Relaxed crystal structures

Y4TaN5 (I4/m), relaxed in r2SCAN:
{"group": "I4/m", "cell": {"a": 7.52, "c": 4.776}, "sites": [["Y", "8h", 0.2018, 0.4009, 0], ["Ta", "2a", 0, 0, 0], ["N", "8h", 0.0935, 0.7215, 0], ["N", "2b", 0, 0, 0.5]]}

Y4TaN5 (C2/m), relaxed in r2SCAN:
{"group": "C2/m", "cell": {"a": 11.187, "b": 3.36, "c": 8.269, "beta": 119.76}, "sites": [["Ta", "2a", 0, 0, 0], ["Y", "4i", 0.199, 0, 0.8049], ["Y", "4i", 0.3997, 0, 0.602], ["N", "4i", 0.1871, 0, 0.2754], ["N", "4i", 0.4118, 0, 0.0906], ["N", "2c", 0, 0, 0.5]]}

Nd4TaN5 (C2/m), relaxed in r2SCAN:
{"group": "C2/m", "cell": {"a": 11.69, "b": 3.477, "c": 8.674, "beta": 119.96}, "sites": [["Ta", "2a", 0, 0, 0], ["Nd", "4i", 0.2005, 0, 0.8074], ["Nd", "4i", 0.4002, 0, 0.6049], ["N", "4i", 0.1771, 0, 0.256], ["N", "4i", 0.4189, 0, 0.0866], ["N", "2c", 0, 0, 0.5]]}

Sm4TaN5 (C2/m), relaxed in r2SCAN:
{"group": "C2/m", "cell": {"a": 11.508, "b": 3.435, "c": 8.521, "beta": 119.95}, "sites": [["Ta", "2a", 0, 0, 0], ["Sm", "4i", 0.1999, 0, 0.8065], ["Sm", "4i", 0.3999, 0, 0.6035], ["N", "4i", 0.1809, 0, 0.2632], ["N", "4i", 0.4168, 0, 0.0881], ["N", "2c", 0, 0, 0.5]]}

Sc7Ti2TaN10 (P2/m), relaxed in r2SCAN:
{"group": "P2/m", "cell": {"a": 6.986, "b": 4.423, "c": 6.987, "beta": 89.88}, "sites": [["Ta", "1a", 0, 0, 0], ["Sc", "2m", 0.2014, 0, 0.4006], ["Sc", "2m", 0.5946, 0, 0.1975], ["Sc", "1h", 0.5, 0.5, 0.5], ["Ti", "2n", 0.6996, 0.5, 0.9001], ["Sc", "2n", 0.1017, 0.5, 0.7012], ["N", "1g", 0.5, 0, 0.5], ["N", "2m", 0.7062, 0, 0.9021], ["N", "2m", 0.0985, 0, 0.7092], ["N", "1b", 0, 0.5, 0], ["N", "2n", 0.2012, 0.5, 0.3918], ["N", "2n", 0.5945, 0.5, 0.1897]]}

Sc7Ti2TaN10 (C2/m), relaxed in r2SCAN:
{"group": "C2/m", "cell": {"a": 10.391, "b": 3.119, "c": 15.314, "beta": 119.66}, "sites": [["Ta", "2a", 0, 0, 0], ["Sc", "4i", 0.1959, 0, 0.8983], ["Sc", "4i", 0.3977, 0, 0.7954], ["Sc", "4i", 0.5985, 0, 0.6968], ["Ti", "4i", 0.7985, 0, 0.5971], ["Sc", "2c", 0, 0, 0.5], ["N", "4i", 0.4033, 0, 0.0485], ["N", "4i", 0.1952, 0, 0.1464], ["N", "4i", 0.0047, 0, 0.2554], ["N", "4i", 0.7966, 0, 0.354], ["N", "4i", 0.608, 0, 0.4521]]}

Sc7Ti2TaN10 (P63/mmc), relaxed in r2SCAN:
{"group": "P6_3/mmc", "cell": {"a": 3.108, "c": 51.512}, "sites": [["Sc", "2a", 0, 0, 0], ["Sc", "4f", "1/3", "2/3", 0.5506], ["Ti", "4f", "1/3", "2/3", 0.0995], ["Sc", "4e", 0, 0, 0.1484], ["Sc", "4f", "1/3", "2/3", 0.699], ["Ta", "2c", "1/3", "2/3", 0.25], ["N", "4f", "1/3", "2/3", 0.0255], ["N", "4e", 0, 0, 0.0766], ["N", "4f", "1/3", "2/3", 0.6227], ["N", "4f", "1/3", "2/3", 0.1738], ["N", "4e", 0, 0, 0.2245]]}

Sc7Ti2TaN10 (P-1), relaxed in r2SCAN:
{"group": "P-1", "cell": {"a": 5.408, "b": 6.252, "c": 6.99, "alpha": 76.9, "beta": 82.49, "gamma": 106.65}, "sites": [["Ta", "1a", 0, 0, 0], ["Sc", "2i", 0.7997, 0.1004, 0.4043], ["Sc", "2i", 0.6013, 0.2034, 0.7963], ["Sc", "2i", 0.4011, 0.3027, 0.2011], ["Ti", "2i", 0.2012, 0.4021, 0.5989], ["Sc", "1c", 0, 0.5, 0], ["N", "2i", 0.9076, 0.0543, 0.7044], ["N", "2i", 0.709, 0.1461, 0.098], ["N", "2i", 0.5002, 0.2611, 0.4997], ["N", "2i", 0.2917, 0.3439, 0.8963], ["N", "2i", 0.0956, 0.4515, 0.3082]]}
